Relaxed structures from a DFT study of a free-standing (-111) film of 5 cation layers cut from monoclinic (P21/c) ZrO2; 1×2 cell, bare

They can include metastable forms, forms that only their symmetry keeps from distorting, and reference structures, such as a clean host or a free molecule. Many lattices were held, and may come from another functional. Learned potentials proposed many of the starting structures, and made any amorphous part.

A film (80 O and 40 Zr atoms), relaxed in r2SCAN+rVV10:
120
Lattice="6.7597 0 0 6.5106 13.1313 0 0 0 29.1" pbc="T T F"
O 8.555 4.404 6.982
O 11.81 10.969 6.982
O 5.567 3.538 7.418
O 8.822 10.104 7.418
O 0.292 0.182 7.518
O 3.548 6.748 7.518
O 3.397 2.37 7.892
Zr 3.563 4.494 7.868
O 6.652 8.936 7.892
Zr 6.818 11.06 7.868
Zr 5.409 1.583 8.137
O 7.284 6.554 8.134
Zr 8.665 8.148 8.137
O 10.539 13.119 8.134
Zr 2.078 0.874 8.413
Zr 7.181 4.487 8.407
Zr 5.334 7.439 8.413
Zr 10.437 11.053 8.407
O 7.374 2.324 8.93
O 10.629 8.889 8.93
O 5.176 5.448 9.127
O 8.432 12.014 9.127
O 2.373 4.6 9.479
O 5.628 11.166 9.479
O 5.155 1.879 10.108
O 8.411 8.445 10.108
O 2.366 1.15 10.494
O 5.621 7.715 10.494
O 6.926 4.277 10.716
O 10.181 10.843 10.716
Zr 7.135 2.083 11.043
Zr 10.391 8.648 11.043
O 0.178 0.028 11.179
O 3.433 6.594 11.179
Zr 5.403 5.652 11.275
Zr 8.659 12.218 11.275
Zr 8.88 5.03 11.473
Zr 12.135 11.595 11.473
O 4.088 4.109 11.608
O 7.343 10.675 11.608
Zr 3.868 2.078 11.74
Zr 7.123 8.644 11.74
O 7.37 6.445 12.052
O 10.625 13.01 12.052
O 1.896 2.986 12.254
O 5.151 9.552 12.254
O 5.819 2.207 12.617
O 9.075 8.773 12.617
O 5.182 6.103 13.303
O 8.437 12.669 13.303
O 9.122 5.286 13.685
O 12.377 11.852 13.685
O 3.641 1.858 13.884
O 6.896 8.424 13.884
Zr 7.127 6.208 14.214
Zr 10.383 12.774 14.214
O 6.934 4.166 14.34
O 10.189 10.732 14.34
Zr 2.134 3.274 14.47
Zr 5.39 9.84 14.47
Zr 5.623 2.603 14.63
Zr 8.879 9.168 14.63
O 7.583 1.711 14.76
O 10.838 8.277 14.76
Zr 3.884 6.235 14.886
Zr 7.139 12.801 14.886
O 4.116 4.019 15.215
O 7.371 10.585 15.215
O 5.394 0.591 15.414
O 8.65 7.157 15.414
O 5.829 6.341 15.797
O 9.084 12.906 15.797
O 1.937 3.671 16.483
O 5.192 10.236 16.483
O 5.86 2.892 16.846
O 9.115 9.457 16.846
O 3.641 5.999 17.048
O 6.897 12.565 17.048
Zr 3.888 3.8 17.359
Zr 7.144 10.366 17.359
O 3.668 1.769 17.492
O 6.923 8.335 17.492
Zr 5.635 0.848 17.627
Zr 8.891 7.414 17.627
Zr 2.352 0.226 17.824
Zr 5.608 6.792 17.824
O 7.578 5.85 17.92
O 10.833 12.415 17.92
Zr 7.38 3.795 18.056
Zr 10.635 10.361 18.056
O 0.83 1.602 18.384
O 4.085 8.167 18.384
O 5.39 4.728 18.605
O 8.645 11.294 18.605
O 2.601 4 18.991
O 5.856 10.565 18.991
O 5.384 1.276 19.622
O 8.639 7.842 19.622
O 2.58 0.429 19.972
O 5.835 6.995 19.972
O 7.142 3.554 20.17
O 10.398 10.12 20.17
Zr 7.335 1.391 20.693
Zr 5.678 5.004 20.686
Zr 10.591 7.957 20.693
Zr 8.934 11.569 20.686
Zr 2.349 4.293 20.962
O 3.729 5.89 20.967
Zr 5.604 10.859 20.962
O 6.984 12.456 20.967
Zr 4.195 1.38 21.232
O 4.36 3.507 21.206
Zr 7.45 7.946 21.232
O 7.615 10.072 21.206
O 7.464 5.695 21.582
O 10.719 12.261 21.582
O 2.191 2.339 21.681
O 5.446 8.904 21.681
O 5.962 1.474 22.118
O 9.217 8.04 22.118
